Relaxed surfaces of Sb2O2ClF (Pc)

Miller indices refer to the conventional cell with roughly a = 8.0 Å, b = 5.1 Å, c = 5.6 Å, beta = 103.4°. A slab's termination, or an adsorbate's site, needn't be the most stable one. Unless it was free, the lattice is the bulk crystal's, which may come from another functional.

A (100) slab (4 Cl, 4 F, 8 O and 8 Sb atoms), relaxed in r2SCAN+rVV10 with the first 8 atoms held:
24
Lattice="5.0827 0 0 0 5.6456 0 0 0 27.6523" pbc="T T F"
Sb 1.567 2.023 11.665
Sb 3.515 4.846 11.665
F 3.176 1.531 12.76
F 1.907 4.354 12.76
Cl 1.01 1.129 14.893
Cl 4.073 3.952 14.893
Sb 4.08 1.038 16.475
Sb 1.003 3.861 16.475
Cl 4.05 0.198 7.178
Cl 1.033 3.021 7.178
Sb 0.975 0.078 8.719
Sb 4.108 2.901 8.719
O 0.151 1.606 9.775
O 4.932 4.428 9.775
O 2.262 0.39 10.65
O 2.821 3.213 10.65
O 4.923 2.569 17.513
O 0.16 5.392 17.513
O 2.815 1.359 18.418
O 2.267 4.182 18.418
Sb 1.559 0.166 19.423
Sb 3.524 2.989 19.423
F 1.965 2.51 20.583
F 3.117 5.333 20.583

A (010) slab (6 Cl, 6 F, 12 O and 12 Sb atoms), relaxed in r2SCAN+rVV10:
36
Lattice="5.6456 0 0 -1.8512 7.7526 0 0 0 28.9517" pbc="T T F"
F 2.103 0.529 7.022
O 5.126 1.229 7.814
Cl 0.269 5.012 8.061
Sb 2.919 7.018 8.154
Sb 1.281 1.539 8.454
O -1.088 7.515 9.381
O 1.583 7.541 9.528
Cl 3.113 4.966 10.124
Sb 0.224 6.188 10.237
Sb 3.836 1.568 11.136
F 0.703 2.521 11.288
O 2.308 0.428 11.812
O 5.067 0.489 12.297
F 3.4 2.665 12.749
Sb 1.077 1.46 13.002
Cl 0.208 4.764 13.427
Sb 2.927 6.297 13.46
O -1.186 7.312 14.324
O 1.637 7.312 14.627
Cl 3.031 4.764 15.525
Sb 0.105 6.297 15.491
Sb 3.9 1.46 15.95
F 0.577 2.665 16.202
O 2.244 0.489 16.654
O 5.131 0.428 17.14
F 3.526 2.521 17.664
Sb 1.013 1.568 17.816
Sb 3.046 6.188 18.715
Cl 0.29 4.966 18.828
O -1.24 7.541 19.424
O 1.735 7.515 19.571
Sb 4.104 1.539 20.497
Sb 0.097 7.018 20.798
Cl 3.092 5.012 20.891
O 2.304 1.229 21.138
F 4.926 0.529 21.93

A (210) slab (8 Cl, 8 F, 16 O and 16 Sb atoms), relaxed in r2SCAN+rVV10 with the first 20 atoms held:
48
Lattice="5.6456 0 0 -1.8512 12.7844 0 0 0 27.4509" pbc="T T F"
Cl 1.129 6.77 11.447
Sb 1.038 9.33 11.485
O -1.466 11.941 11.895
O 1.357 11.482 12.245
Sb 2.023 0.328 12.301
Sb 3.861 7.735 12.701
O 2.557 9.259 12.817
O -0.266 9.039 12.985
Cl 3.952 4.334 13.304
F 4.354 0.721 13.377
Sb 2.994 11.563 13.482
F -0.32 12.497 14.146
Cl 1.129 2.729 14.529
Sb 1.038 5.289 14.567
O 4.18 7.899 14.978
O 1.357 7.441 15.327
Sb 0.172 9.071 15.383
Sb 3.861 3.694 15.784
O 2.557 5.217 15.9
O -0.266 4.998 16.067
Cl -1.612 12.571 7.137
Sb 2.94 0.618 8.417
Cl 1.226 10.814 8.354
O 0.445 3.065 9.04
O 3.189 2.612 9.321
Sb 1.998 4.226 9.408
Sb 3.928 11.774 9.51
O 4.469 0.492 9.749
O 1.661 0.254 9.925
Cl 3.957 8.339 10.241
F 4.241 4.631 10.388
Sb 4.856 2.673 10.496
F 1.675 3.85 11.291
Cl 3.823 0.022 16.509
Sb 3 7.501 16.548
F 2.486 9.435 16.575
F -0.307 8.463 17.235
Sb 0.96 1.391 17.737
O 4.129 3.995 18.06
Cl -0.83 11.58 18.129
O 1.314 3.513 18.386
Sb 0.141 5.147 18.417
Sb 2.033 12.663 18.917
O 2.541 1.381 18.98
O 5.207 1.32 19.119
Sb 2.966 3.583 19.63
F 2.41 5.525 19.563
F -0.367 4.664 20.285

A (110) slab (6 Cl, 6 F, 12 O and 12 Sb atoms), relaxed in r2SCAN+rVV10 with the first 12 atoms held:
36
Lattice="5.6456 0 0 -1.8512 9.2702 0 0 0 25.3323" pbc="T T F"
Cl 3.952 8.21 11.391
O 0.386 2.859 11.783
Sb 2.023 4.098 11.776
Sb 2.889 0.26 12.264
O 3.208 2.543 12.266
F 4.354 4.827 12.66
Cl 1.129 7.103 13.079
Sb 4.846 3.03 13.405
O 4.408 0.636 13.545
F 1.531 4.132 13.721
O 1.585 0.484 13.775
Sb 3.861 8.431 13.942
Cl 0.179 1.893 7.048
O 0.401 5.671 7.792
Sb 1.957 6.894 7.77
Sb 2.896 3.178 7.988
O 3.145 5.32 8.216
F -1.459 7.572 8.545
Cl 3.005 0.661 8.746
O 4.425 3.438 9.292
Sb -0.824 5.771 9.305
O 1.616 3.266 9.525
Sb 0.092 1.94 9.562
F 1.628 7.121 9.671
Cl 3.786 5.204 15.787
O 0.312 0.203 15.997
Sb 1.98 1.404 15.998
O 1.309 9.093 16.446
Sb 0.934 6.905 16.52
F 4.209 2.112 16.996
Sb 4.803 0.278 17.624
Cl 0.974 4.555 17.73
O 2.514 7.264 17.708
F 1.514 1.426 17.933
O -0.47 7.266 17.852
Sb 3.867 5.823 18.119
